Relaxed structures: Pt(001) on NaTaO3(010) (orthorhombic perovskite structure)

The metal film is strained to fit the substrate, and the learned potential PET-MAD placed it. DFT then relaxed the substrate's upper half and the film's two nearest planes, with the rest of the film rigid.

The substrate's slab alone (32 Na, 96 O and 32 Ta atoms), relaxed in r2SCAN+rVV10:
160
Lattice="10.8696 0 0 0 11.0076 0 0 0 35.3395" pbc="T T F"
Na 3.951 3.98 5.5
Na 9.386 3.98 5.5
Na 3.951 9.484 5.5
Na 9.386 9.484 5.5
O 0.294 2.871 5.948
O 5.729 2.871 5.948
O 2.192 5.152 5.887
O 7.626 5.152 5.887
O 0.294 8.375 5.948
O 5.729 8.375 5.948
O 2.192 10.656 5.887
O 7.626 10.656 5.887
Na 3.817 1.205 6.636
Na 9.251 1.205 6.636
Na 3.817 6.709 6.636
Na 9.251 6.709 6.636
Ta 1.242 4.029 6.962
Ta 6.677 4.029 6.962
Ta 1.242 9.533 6.962
Ta 6.677 9.533 6.962
O 2.85 2.97 7.484
O 8.285 2.97 7.484
O 5.234 5.275 7.498
O 10.668 5.275 7.498
O 2.85 8.474 7.484
O 8.285 8.474 7.484
O 5.234 10.779 7.498
O 10.668 10.779 7.498
O 1.143 3.884 9.1
O 6.578 3.884 9.1
O 1.143 9.388 9.1
O 6.578 9.388 9.1
O 1.625 1.133 9.268
O 7.06 1.133 9.268
O 1.625 6.637 9.268
O 7.06 6.637 9.268
Ta 0.058 0.085 9.435
Ta 5.493 0.085 9.435
Ta 0.058 5.589 9.435
Ta 5.493 5.589 9.435
Ta 2.795 2.81 9.454
Ta 8.23 2.81 9.454
Ta 2.795 8.314 9.454
Ta 8.23 8.314 9.454
O 4.304 1.579 9.598
O 9.738 1.579 9.598
O 4.304 7.083 9.598
O 9.738 7.083 9.598
O 3.91 4.309 9.819
O 9.345 4.309 9.819
O 3.91 9.813 9.819
O 9.345 9.813 9.819
Na 2.743 0.162 11.366
Na 8.178 0.162 11.366
O 2.32 2.685 11.369
O 7.754 2.685 11.369
Na 5.417 2.945 11.358
Na 10.852 2.945 11.358
O 0.402 5.394 11.372
O 5.837 5.394 11.372
Na 2.743 5.666 11.366
Na 8.178 5.666 11.366
O 2.32 8.188 11.369
O 7.754 8.188 11.369
Na 5.417 8.448 11.358
Na 10.852 8.448 11.358
O 0.402 10.897 11.372
O 5.837 10.897 11.372
O 4.294 1.59 13.015
O 9.729 1.59 13.015
O 3.858 4.342 13.015
O 9.293 4.342 13.015
O 4.294 7.094 13.015
O 9.729 7.094 13.015
O 3.858 9.846 13.015
O 9.293 9.846 13.015
Ta 0 0 13.304
Ta 5.435 0 13.304
Ta 2.717 2.752 13.304
Ta 8.152 2.752 13.304
Ta 0 5.504 13.304
Ta 5.435 5.504 13.304
Ta 2.717 8.256 13.304
Ta 8.152 8.256 13.304
O 1.583 1.158 13.615
O 7.013 1.159 13.616
O 1.136 3.908 13.575
O 6.572 3.908 13.575
O 1.576 6.661 13.618
O 7.016 6.665 13.622
O 1.133 9.41 13.571
O 6.575 9.411 13.58
O 5.038 0.051 15.238
O 10.48 0.067 15.239
Na 5.453 2.601 15.245
O 3.106 2.873 15.245
O 8.545 2.867 15.237
O 10.473 5.547 15.25
O 5.038 5.558 15.232
Na 0.039 8.093 15.238
Na 5.447 8.107 15.232
O 3.106 8.378 15.228
O 8.569 8.386 15.236
Na 0.024 2.611 15.252
Na 2.698 5.318 15.259
Na 8.136 5.305 15.251
Na 2.698 10.822 15.266
Na 8.136 10.832 15.258
O 1.202 3.953 16.824
O 6.638 3.953 16.799
O 6.62 9.45 16.796
O 1.181 9.46 16.781
O 7.009 1.164 17.041
O 1.572 6.682 16.997
O 7.037 6.683 16.984
O 1.588 1.186 17.086
Ta 5.515 5.473 17.15
Ta 2.785 2.691 17.194
Ta 8.189 2.664 17.173
Ta 0.069 5.455 17.172
Ta 2.763 8.179 17.172
Ta 8.207 8.192 17.155
Ta 5.484 10.941 17.163
Ta 0.072 10.962 17.159
O 4.347 1.62 17.321
O 9.77 1.617 17.31
O 4.334 7.125 17.306
O 9.764 7.115 17.352
O 3.897 4.374 17.524
O 9.306 4.352 17.542
O 3.827 9.885 17.49
O 9.287 9.878 17.515
O 7.993 2.921 19.128
O 2.601 2.997 19.139
O 5.617 5.335 19.109
O 2.489 8.475 19.093
O 7.949 8.467 19.115
O 0.104 10.79 19.126
O 5.505 10.768 19.132
O 0.144 5.272 19.152
Ta 9.472 4.111 19.662
Ta 4.077 4.223 19.671
Ta 9.401 9.722 19.652
Ta 3.838 9.8 19.677
Na 1.214 1.484 19.878
Na 6.591 1.444 19.977
Na 7.096 6.676 19.962
Na 1.152 7.027 20.059
O 10.461 2.955 20.649
O 2.822 10.997 20.581
O 5.043 3.087 20.726
O 3.109 5.34 20.704
O 10.346 8.607 20.747
O 8.401 10.848 20.654
O 8.545 5.181 20.799
O 4.667 8.775 20.903
Na 6.65 9.573 20.871
Na 1.35 4.148 21.006
Na 1.135 9.874 21.331
Na 6.858 3.987 21.419

The substrate's slab alone (32 Na, 96 O and 32 Ta atoms), relaxed in r2SCAN+rVV10:
160
Lattice="10.8696 0 0 0 11.0076 0 0 0 35.3395" pbc="T T F"
Na 3.951 3.98 5.5
Na 9.386 3.98 5.5
Na 3.951 9.484 5.5
Na 9.386 9.484 5.5
O 0.294 2.871 5.948
O 5.729 2.871 5.948
O 2.192 5.152 5.887
O 7.626 5.152 5.887
O 0.294 8.375 5.948
O 5.729 8.375 5.948
O 2.192 10.656 5.887
O 7.626 10.656 5.887
Na 3.817 1.205 6.636
Na 9.251 1.205 6.636
Na 3.817 6.709 6.636
Na 9.251 6.709 6.636
Ta 1.242 4.029 6.962
Ta 6.677 4.029 6.962
Ta 1.242 9.533 6.962
Ta 6.677 9.533 6.962
O 2.85 2.97 7.484
O 8.285 2.97 7.484
O 5.234 5.275 7.498
O 10.668 5.275 7.498
O 2.85 8.474 7.484
O 8.285 8.474 7.484
O 5.234 10.779 7.498
O 10.668 10.779 7.498
O 1.143 3.884 9.1
O 6.578 3.884 9.1
O 1.143 9.388 9.1
O 6.578 9.388 9.1
O 1.625 1.133 9.268
O 7.06 1.133 9.268
O 1.625 6.637 9.268
O 7.06 6.637 9.268
Ta 0.058 0.085 9.435
Ta 5.493 0.085 9.435
Ta 0.058 5.589 9.435
Ta 5.493 5.589 9.435
Ta 2.795 2.81 9.454
Ta 8.23 2.81 9.454
Ta 2.795 8.314 9.454
Ta 8.23 8.314 9.454
O 4.304 1.579 9.598
O 9.738 1.579 9.598
O 4.304 7.083 9.598
O 9.738 7.083 9.598
O 3.91 4.309 9.819
O 9.345 4.309 9.819
O 3.91 9.813 9.819
O 9.345 9.813 9.819
Na 2.743 0.162 11.366
Na 8.178 0.162 11.366
O 2.32 2.685 11.369
O 7.754 2.685 11.369
Na 5.417 2.945 11.358
Na 10.852 2.945 11.358
O 0.402 5.394 11.372
O 5.837 5.394 11.372
Na 2.743 5.666 11.366
Na 8.178 5.666 11.366
O 2.32 8.188 11.369
O 7.754 8.188 11.369
Na 5.417 8.448 11.358
Na 10.852 8.448 11.358
O 0.402 10.897 11.372
O 5.837 10.897 11.372
O 4.294 1.59 13.015
O 9.729 1.59 13.015
O 3.858 4.342 13.015
O 9.293 4.342 13.015
O 4.294 7.094 13.015
O 9.729 7.094 13.015
O 3.858 9.846 13.015
O 9.293 9.846 13.015
Ta 0 0 13.304
Ta 5.435 0 13.304
Ta 2.717 2.752 13.304
Ta 8.152 2.752 13.304
Ta 0 5.504 13.304
Ta 5.435 5.504 13.304
Ta 2.717 8.256 13.304
Ta 8.152 8.256 13.304
O 1.58 1.159 13.619
O 7.015 1.159 13.619
O 1.136 3.907 13.576
O 6.571 3.907 13.576
O 1.58 6.663 13.619
O 7.015 6.663 13.619
O 1.136 9.411 13.576
O 6.571 9.411 13.576
O 5.035 0.06 15.239
O 10.47 0.06 15.239
Na 0.026 2.593 15.24
Na 5.461 2.593 15.24
O 3.117 2.874 15.237
O 8.552 2.874 15.237
O 5.035 5.564 15.239
O 10.47 5.564 15.239
Na 0.026 8.096 15.24
Na 5.461 8.096 15.24
O 3.117 8.377 15.237
O 8.552 8.377 15.237
Na 2.701 5.311 15.255
Na 8.136 5.311 15.255
Na 2.701 10.815 15.255
Na 8.136 10.815 15.255
O 1.189 3.949 16.793
O 6.624 3.949 16.793
O 1.189 9.452 16.793
O 6.624 9.452 16.793
O 1.584 1.176 17.009
O 7.018 1.176 17.009
O 1.584 6.68 17.009
O 7.018 6.68 17.009
Ta 2.775 2.669 17.174
Ta 8.209 2.669 17.174
Ta 0.076 5.447 17.156
Ta 5.511 5.447 17.156
Ta 2.775 8.173 17.174
Ta 8.209 8.173 17.174
Ta 0.076 10.951 17.156
Ta 5.511 10.951 17.156
O 4.341 1.622 17.334
O 9.776 1.622 17.334
O 4.341 7.126 17.334
O 9.776 7.126 17.334
O 3.856 4.377 17.511
O 9.291 4.377 17.511
O 3.856 9.88 17.511
O 9.291 9.88 17.511
O 2.517 2.98 19.11
O 7.951 2.98 19.11
O 0.124 5.295 19.126
O 5.559 5.295 19.126
O 2.517 8.484 19.11
O 7.951 8.484 19.11
O 0.124 10.799 19.126
O 5.559 10.799 19.126
Ta 3.952 4.235 19.648
Ta 9.387 4.235 19.648
Ta 3.952 9.739 19.648
Ta 9.387 9.739 19.648
Na 1.088 1.558 19.97
Na 6.523 1.558 19.97
Na 1.088 7.062 19.97
Na 6.523 7.062 19.97
O 4.904 3.117 20.726
O 10.339 3.117 20.726
O 3 5.391 20.659
O 8.434 5.391 20.659
O 4.904 8.62 20.726
O 10.339 8.62 20.726
O 3 10.895 20.659
O 8.434 10.895 20.659
Na 1.223 4.291 21.133
Na 6.658 4.291 21.133
Na 1.223 9.794 21.133
Na 6.658 9.794 21.133

The strained film alone (68 Pt atoms), relaxed in r2SCAN+rVV10:
68
Lattice="10.8696 0 0 0 11.0076 0 0 0 35.3395" pbc="T T F"
Pt 1.91 0.396 23.181
Pt 4.468 1.044 23.181
Pt 7.025 1.691 23.181
Pt 9.583 2.339 23.181
Pt 1.271 2.986 23.181
Pt 3.828 3.634 23.181
Pt 6.386 4.281 23.181
Pt 8.944 4.929 23.181
Pt 0.631 5.576 23.181
Pt 3.189 6.224 23.181
Pt 5.747 6.871 23.181
Pt 8.304 7.519 23.181
Pt 10.862 8.166 23.181
Pt 2.55 8.814 23.181
Pt 5.107 9.461 23.181
Pt 7.665 10.109 23.181
Pt 10.222 10.757 23.181
Pt 6.064 0.073 25.232
Pt 8.622 0.721 25.232
Pt 0.31 1.368 25.232
Pt 2.867 2.016 25.232
Pt 5.425 2.663 25.232
Pt 7.983 3.311 25.232
Pt 10.54 3.958 25.232
Pt 2.228 4.606 25.232
Pt 4.786 5.253 25.232
Pt 7.343 5.901 25.232
Pt 9.901 6.548 25.232
Pt 1.589 7.196 25.232
Pt 4.146 7.843 25.232
Pt 6.704 8.491 25.232
Pt 9.261 9.138 25.232
Pt 0.949 9.786 25.232
Pt 3.507 10.433 25.232
Pt 1.906 0.397 27.314
Pt 4.464 1.044 27.314
Pt 7.021 1.692 27.314
Pt 9.579 2.339 27.314
Pt 1.267 2.987 27.314
Pt 3.824 3.634 27.314
Pt 6.382 4.282 27.314
Pt 8.94 4.929 27.314
Pt 0.627 5.577 27.314
Pt 3.185 6.224 27.314
Pt 5.743 6.872 27.314
Pt 8.3 7.519 27.314
Pt 10.858 8.167 27.314
Pt 2.546 8.814 27.314
Pt 5.103 9.462 27.314
Pt 7.661 10.109 27.314
Pt 10.218 10.757 27.314
Pt 6.062 0.073 29.277
Pt 8.62 0.721 29.277
Pt 0.308 1.368 29.277
Pt 2.865 2.016 29.277
Pt 5.423 2.663 29.277
Pt 7.981 3.311 29.277
Pt 10.538 3.958 29.277
Pt 2.226 4.606 29.277
Pt 4.784 5.253 29.277
Pt 7.341 5.901 29.277
Pt 9.899 6.548 29.277
Pt 1.587 7.196 29.277
Pt 4.144 7.843 29.277
Pt 6.702 8.491 29.277
Pt 9.259 9.138 29.277
Pt 0.947 9.786 29.277
Pt 3.505 10.433 29.277
